Relaxed structures from a DFT study of gaseous ZrCl(OMe); name: chloro(methoxo)zirconium

They can include metastable forms and fragments. An ion may have rearranged or come apart. Learned potentials proposed many of the starting structures.

The neutral form of ZrCl(OMe) (1 C, 1 Cl, 3 H, 1 O and 1 Zr atoms, triplet), relaxed in ωB97X-D3(BJ):
7
pbc="F F F"
Zr 0.985 1.469 1.072
Cl 2.086 1.449 3.187
C -0.64 -0.624 -0.878
O 0.019 0.402 -0.184
H 0.029 -1.48 -1.015
H -1.523 -0.952 -0.322
H -0.956 -0.264 -1.861

The cation of ZrCl(OMe) (1 C, 1 Cl, 3 H, 1 O and 1 Zr atoms, charge +1, doublet), relaxed in ωB97X-D3(BJ):
7
pbc="F F F"
Zr 0.814 1.822 0.921
Cl 1.996 0.759 2.546
C -0.592 -0.584 -0.728
O -0.053 0.598 -0.117
H -0.144 -1.455 -0.251
H -1.672 -0.58 -0.583
H -0.348 -0.56 -1.789

The anion of ZrCl(OMe) (1 C, 1 Cl, 3 H, 1 O and 1 Zr atoms, charge -1, doublet), relaxed in ωB97X-D3(BJ):
7
pbc="F F F"
Zr 1.034 0.965 1.415
Cl 2.269 2.164 3.165
C -0.681 -0.644 -0.943
O 0.037 0.019 0.033
H -0.202 -1.599 -1.207
H -1.703 -0.864 -0.602
H -0.754 -0.04 -1.86
